Relaxed surfaces of TcMgHg10Se4S8 (P1)

Miller indices refer to the conventional cell with roughly a = 7.3 Å, b = 9.4 Å, c = 9.4 Å, alpha = 84.3°, beta = 82.6°, gamma = 82.6°. A slab's termination, or an adsorbate's site, needn't be the most stable one. Unless it was free, the lattice is the bulk crystal's, which may come from another functional.

A (001) slab (40 Hg, 4 Mg, 32 S, 16 Se and 4 Tc atoms), relaxed in r2SCAN+rVV10 with the first 52 atoms held:
96
Lattice="9.3856 0 0 -1.8597 14.4613 0 0 0 33.0799" pbc="T T F"
S 8.32 5.921 11.848
S 7.39 13.151 11.848
Hg 2.665 2.755 11.914
Hg 1.735 9.986 11.914
S 3.464 0.41 12.614
S 2.534 7.641 12.614
Hg 6.371 4.52 12.75
Hg 5.441 11.751 12.75
Se 7.276 2.105 13.344
Se 6.346 9.335 13.344
Mg 0.706 6.275 13.501
Mg -0.224 13.505 13.501
Se 1.675 3.953 14.073
Se 0.745 11.184 14.073
Hg 5.331 0.592 14.343
Hg 4.401 7.822 14.343
S 5.482 5.574 14.885
S 4.552 12.805 14.885
Hg -0.2 2.409 15.153
Hg -1.13 9.64 15.153
S 0.772 0.06 15.559
S -0.158 7.29 15.559
Hg 3.665 4.051 15.817
Hg 2.735 11.281 15.817
S 4.573 1.767 16.5
S 3.644 8.997 16.5
Hg 7.405 5.811 16.58
Hg 6.475 13.041 16.58
Hg 2.587 0.334 17.316
S 8.196 3.458 17.279
Hg 1.657 7.565 17.316
S 7.266 10.689 17.279
Se 2.646 5.2 17.986
Se 1.716 12.431 17.986
Tc 6.335 2.134 18.147
Tc 5.405 9.365 18.147
Se 6.383 7.032 18.72
Se 5.454 14.263 18.72
Hg 0.719 3.699 18.995
Hg -0.211 10.93 18.995
S 1.733 1.406 19.473
S 0.803 8.637 19.473
Hg 4.538 5.466 19.84
Hg 3.609 12.696 19.84
S 5.511 3.112 20.228
S 4.581 10.343 20.228
Hg 8.392 7.133 20.473
Hg 7.463 14.363 20.473
S -0.118 4.836 21.128
S -1.048 12.067 21.128
Hg 3.613 1.671 21.194
Hg 2.683 8.902 21.194
S 3.771 2.95 7.777
S 2.842 10.181 7.777
S 6.922 4.434 8.18
S 5.992 11.664 8.18
Se 1.742 6.039 8.389
Se 0.812 13.27 8.389
Hg 2.016 1.184 8.869
Hg 1.087 8.416 8.868
Tc 5.442 3.146 9.115
Tc 4.512 10.377 9.115
Se 6.286 0.902 9.339
Se 5.356 8.133 9.339
Hg -0.364 4.945 9.508
Hg -1.294 12.176 9.508
S 0.658 2.581 10.317
S -0.272 9.811 10.317
Hg 3.425 6.563 10.409
Hg 2.495 13.794 10.409
S 4.572 4.188 10.951
S 3.643 11.419 10.951
Hg 8.212 0.903 11.144
Hg 7.282 8.134 11.144
S 3.461 6.53 21.871
S 2.531 13.76 21.871
Hg 7.298 3.4 21.979
Hg 6.369 10.631 21.979
Se 8.208 0.973 22.731
Mg 1.744 5.018 22.748
Se 7.278 8.204 22.731
Mg 0.814 12.249 22.748
Hg 5.403 6.387 23.436
Hg 4.473 13.618 23.435
Se 2.994 2.91 23.503
Se 2.064 10.14 23.503
Hg 1.211 1.13 23.75
Hg 0.281 8.361 23.749
S 6.257 4.22 24.339
S 5.327 11.45 24.338
Hg 8.364 5.145 24.724
Hg 7.434 12.376 24.724
S 1.065 6.163 24.853
S 0.135 13.393 24.853
Hg 5.096 1.019 25.269
Hg 4.166 8.25 25.269

A (001) slab (40 Hg, 4 Mg, 32 S, 16 Se and 4 Tc atoms, net moment 0.3 μB), relaxed in r2SCAN+rVV10 with the first 52 atoms held:
96
Lattice="9.3856 0 0 -1.8597 14.4613 0 0 0 33.0799" pbc="T T F"
S 8.32 5.921 11.848
S 7.39 13.151 11.848
Hg 2.665 2.755 11.914
Hg 1.735 9.986 11.914
S 3.464 0.41 12.614
S 2.534 7.641 12.614
Hg 6.371 4.52 12.75
Hg 5.441 11.751 12.75
Se 7.276 2.105 13.344
Se 6.346 9.335 13.344
Mg 0.706 6.275 13.501
Mg -0.224 13.505 13.501
Se 1.675 3.953 14.073
Se 0.745 11.184 14.073
Hg 5.331 0.592 14.343
Hg 4.401 7.822 14.343
S 5.482 5.574 14.885
S 4.552 12.805 14.885
Hg -0.2 2.409 15.153
Hg -1.13 9.64 15.153
S 0.772 0.06 15.559
S -0.158 7.29 15.559
Hg 3.665 4.051 15.817
Hg 2.735 11.281 15.817
S 4.573 1.767 16.5
S 3.644 8.997 16.5
Hg 7.405 5.811 16.58
Hg 6.475 13.041 16.58
Hg 2.587 0.334 17.316
S 8.196 3.458 17.279
Hg 1.657 7.565 17.316
S 7.266 10.689 17.279
Se 2.646 5.2 17.986
Se 1.716 12.431 17.986
Tc 6.335 2.134 18.147
Tc 5.405 9.365 18.147
Se 6.383 7.032 18.72
Se 5.454 14.263 18.72
Hg 0.719 3.699 18.995
Hg -0.211 10.93 18.995
S 1.733 1.406 19.473
S 0.803 8.637 19.473
Hg 4.538 5.466 19.84
Hg 3.609 12.696 19.84
S 5.511 3.112 20.228
S 4.581 10.343 20.228
Hg 8.392 7.133 20.473
Hg 7.463 14.363 20.473
S -0.118 4.836 21.128
S -1.048 12.067 21.128
Hg 3.613 1.671 21.194
Hg 2.683 8.902 21.194
Hg 7.778 8.735 7.11
S 3.84 3.047 7.672
S 2.845 10.121 7.799
S 6.063 11.49 8.134
S 6.979 4.439 8.223
Se 1.733 6.011 8.362
Se 0.784 13.266 8.371
Hg 2.238 1.312 8.666
Hg 0.817 8.295 8.807
Tc 5.464 3.172 9.108
Tc 4.499 10.329 9.128
Se 6.256 0.915 9.346
Se 5.338 8.103 9.4
Hg -1.308 12.244 9.542
Hg -0.273 4.812 9.623
S 0.709 2.474 10.262
S -0.253 9.844 10.327
Hg 3.31 6.563 10.419
Hg 2.396 13.816 10.416
S 4.57 4.204 10.931
S 3.646 11.444 10.93
Hg 8.201 0.92 11.159
Hg 7.332 8.169 11.191
S 2.625 13.828 21.821
S 3.601 6.619 21.86
Hg 7.379 3.43 22.141
Hg 6.168 10.597 22.191
Se 8.164 0.91 22.602
Se 7.711 8.536 22.684
Mg 0.825 12.41 22.662
Mg 1.7 5.345 22.761
Se 2.892 3.08 23.365
Se 2.252 10.393 23.364
Hg 1.108 1.301 23.574
Hg 6.81 6.449 23.771
Hg 1.141 8.32 24.128
Hg 4.132 13.957 24.164
S 6.677 4.158 24.441
S 5.267 11.718 24.358
Hg 5.21 2.004 24.481
Hg 7.401 12.646 24.628
S 0.469 6.164 24.666
S 0.14 13.597 24.724
Hg 4.424 7.886 24.93

A (010) slab (40 Hg, 4 Mg, 32 S, 16 Se and 4 Tc atoms, net moment 0.8 μB), relaxed in r2SCAN+rVV10 with the first 52 atoms held:
96
Lattice="9.391 0 0 1.8576 14.4616 0 0 0 33.1367" pbc="T T F"
S 7.858 1.49 11.85
S 8.787 8.721 11.85
Hg 2.226 4.63 11.975
Hg 3.155 11.861 11.975
S 2.996 7.005 12.602
S 3.925 14.236 12.602
Hg 5.966 2.978 12.716
Hg 6.895 10.208 12.716
S 6.806 5.293 13.386
S 7.735 12.524 13.386
Mg 0.239 1.136 13.504
Mg 1.168 8.367 13.504
Se 1.169 3.463 14.117
Se 2.098 10.694 14.117
Hg 4.884 6.722 14.279
Hg 5.813 13.953 14.279
Se 4.991 1.85 14.898
Se 5.92 9.081 14.898
Hg 8.666 5.031 15.129
Hg 9.595 12.262 15.129
S 8.78 0.115 15.56
S 9.709 7.345 15.56
Hg 3.083 3.376 15.946
Hg 4.012 10.606 15.946
S 4.113 5.644 16.494
S 5.042 12.875 16.494
Hg 6.983 1.572 16.642
Hg 7.912 8.803 16.642
S 7.736 3.954 17.271
Hg 2.194 7.163 17.279
S 8.665 11.184 17.271
Hg 3.122 14.394 17.279
S 2.169 2.203 18.015
S 3.098 9.434 18.015
Tc 5.876 5.277 18.14
Tc 6.805 12.508 18.14
Se 5.882 0.384 18.761
Se 6.811 7.615 18.761
Hg 9.662 3.615 18.943
Hg 10.591 10.846 18.943
Se 1.228 6.024 19.479
Se 2.157 13.255 19.479
Hg 4.011 1.977 19.799
Hg 4.94 9.208 19.799
S 5.053 4.297 20.222
S 5.982 11.528 20.222
Hg 7.805 0.295 20.608
Hg 8.734 7.526 20.608
S 8.805 2.575 21.125
S 9.734 9.806 21.125
Hg 3.174 5.715 21.249
Hg 4.103 12.946 21.249
S 4.367 11.46 7.601
S 3.332 4.522 7.867
S 6.395 2.881 8.137
S 7.504 10.144 8.25
Hg 3.222 13.463 8.262
S 1.249 1.382 8.58
S 2.168 8.599 8.552
Tc 4.993 4.248 9.139
Hg 1.249 6.515 9.097
Tc 5.954 11.373 9.114
Se 6.756 13.656 9.347
Hg 8.405 2.094 9.376
Se 5.863 6.462 9.457
Hg 9.645 10.003 9.641
Se 10.692 12.351 10.15
Se 9.532 4.673 10.29
Hg 2.993 0.785 10.417
Hg 3.912 8.077 10.355
S 4.116 3.191 10.965
S 5.05 10.411 10.967
Hg 7.783 6.464 11.329
Hg 8.637 13.665 11.253
S 3.029 0.871 21.857
S 3.957 8.102 21.857
Hg 6.858 4.029 21.969
Hg 7.787 11.26 21.969
Mg 1.281 2.339 22.747
S 7.699 6.405 22.739
Mg 2.21 9.57 22.747
S 8.628 13.636 22.739
Hg 5.014 0.943 23.393
Hg 5.943 8.174 23.392
Se 2.459 4.483 23.54
Se 3.388 11.714 23.54
Hg 9.992 6.192 23.67
Hg 10.921 13.422 23.669
Se 5.721 3.246 24.398
Se 6.649 10.477 24.398
S 0.58 1.131 24.8
Hg 7.922 2.237 24.752
S 1.508 8.362 24.8
Hg 8.85 9.468 24.753
Hg 4.536 6.484 25.288
Hg 5.465 13.713 25.289

A (011) slab (40 Hg, 4 Mg, 32 S, 16 Se and 4 Tc atoms), relaxed in r2SCAN+rVV10 with the first 48 atoms held:
96
Lattice="12.5892 0 0 -0.0008 14.5804 0 0 0 25.6715" pbc="T T F"
Mg 5.257 1.157 10.688
Tc 11.556 4.785 10.691
Hg 3.078 4.897 10.716
Mg 5.256 8.447 10.688
Tc 11.556 12.075 10.691
Hg 3.077 12.188 10.716
Hg 1.132 1.252 10.835
Hg 9.367 1.275 10.76
Hg 7.415 4.875 10.778
Hg 1.132 8.542 10.835
Hg 9.367 8.565 10.76
Hg 7.415 12.166 10.778
S 7.265 0.04 11.542
S 7.265 7.33 11.542
S 3.261 0.035 11.553
Se 5.229 3.583 11.564
S 0.969 3.71 11.587
S 9.555 3.709 11.59
Se 11.524 7.223 11.574
S 3.26 7.326 11.553
Se 5.228 10.873 11.564
S 0.968 11 11.587
S 9.554 10.999 11.59
Se 11.524 14.513 11.574
Hg 7.32 -0.001 14.082
Hg 3.268 0.093 14.103
Hg 7.32 7.289 14.082
Hg 3.267 7.384 14.103
Hg 11.461 0.09 14.237
Hg 1.058 3.619 14.156
Hg 5.173 3.74 14.207
Hg 9.52 3.713 14.167
Hg 11.461 7.38 14.237
Hg 1.058 10.91 14.156
Hg 5.172 11.031 14.207
Hg 9.519 11.003 14.167
S 3.136 2.461 15.048
Se 7.355 2.47 15.036
Se 1.097 6.131 14.992
S 9.39 6.117 15.016
S 3.136 9.751 15.048
Se 7.355 9.761 15.036
Se 1.097 13.421 14.992
S 9.39 13.407 15.016
S 11.555 2.479 15.103
S 5.264 6.122 15.118
S 11.555 9.769 15.103
S 5.263 13.412 15.118
Hg 11.44 3.65 5.34
Hg 11.393 10.848 5.318
Hg 11.322 6.908 5.855
Hg 11.337 14.132 5.88
Hg 5.105 5.471 8.012
Hg 5.103 12.762 8.012
Hg 3.08 2.536 8.12
Hg 7.418 2.587 8.096
S 2.772 5.054 8.146
Se 7.557 5.196 8.068
Hg 3.081 9.826 8.12
Hg 7.418 9.879 8.096
S 2.77 12.344 8.146
Se 7.554 12.488 8.068
Se 0.924 1.105 8.157
S 9.436 1.198 8.215
Hg 11.524 2.749 8.165
Se 0.925 8.395 8.157
S 9.436 8.489 8.217
Hg 11.528 10.041 8.171
S 5.233 1.28 8.26
S 5.233 8.57 8.26
S 10.896 5.135 8.602
S 10.891 12.422 8.602
Tc 5.28 5.984 17.407
Tc 5.28 13.274 17.407
Hg 3.037 1.785 17.538
Hg 3.034 9.075 17.537
Mg 11.537 2.455 17.585
Hg 9.572 6.312 17.615
Hg 0.517 6.35 17.644
Mg 11.536 9.745 17.584
Hg 0.517 13.641 17.644
Hg 9.571 13.602 17.615
Hg 7.805 2.647 17.659
Hg 7.803 9.935 17.659
S 3.498 4.999 18.016
S 3.498 12.289 18.016
Se 5.39 0.903 18.231
S 7.122 5.044 18.201
Se 5.388 8.193 18.23
S 7.12 12.333 18.201
S 0.906 1.329 18.57
S 9.586 1.312 18.592
S 0.904 8.619 18.57
S 9.585 8.602 18.592
Se 11.391 4.77 18.679
Se 11.39 12.061 18.678

A (100) slab (20 Hg, 2 Mg, 16 S, 8 Se and 2 Tc atoms, net moment 1.8 μB), relaxed in r2SCAN+rVV10 with the first 18 atoms held:
48
Lattice="9.3856 0 0 0.9479 9.343 0 0 0 28.6841" pbc="T T F"
Mg 1.618 0.057 12.043
Hg 8.317 3.169 12.146
Hg 5.45 6.448 12.111
S 6.394 1.513 12.578
Se 3.558 4.637 12.589
S 0.794 7.799 12.586
Hg 8.23 8.858 13.872
Hg 4.577 2.616 13.983
Hg 1.631 5.812 13.963
Se 2.587 0.894 14.282
S 9.108 4.136 14.402
S 6.423 7.105 14.403
Tc 7.247 5.152 15.616
Hg 0.712 2.147 15.69
Hg 4.524 8.233 15.723
Se 8.188 0.385 16.203
S 5.485 3.559 16.172
S 2.645 6.554 16.185
S 7.987 3.51 7.587
S 5.65 6.089 7.666
Se 8.12 8.73 8.625
S 1.586 5.707 8.725
Tc 6.356 4.35 8.75
Hg 8.579 1.473 9.004
S 4.723 2.888 9.114
Hg 3.669 6.889 9.112
Hg 9.508 7.162 10.23
Hg 5.615 0.656 10.305
Hg 2.496 3.953 10.264
Se 7.401 5.248 10.731
S 0.84 2.04 10.804
S 4.492 8.483 10.824
Se 8.225 5.794 17.648
Hg 0.884 7.698 17.629
Hg 6.118 1.458 17.726
Hg 3.766 4.814 17.696
S 1.968 2.799 17.858
S 5.32 9.046 17.915
Hg 9.253 3.162 19.022
Mg 2.599 0.766 19.271
S 1.641 8.623 19.789
S 7.176 2.356 19.855
Hg 6.592 7.276 19.876
Se 4.353 5.862 20.002
Hg 8.528 9.07 20.159
Hg 0.968 5.524 20.463
Hg 4.375 3.474 20.773
Se 3.808 1.221 21.446
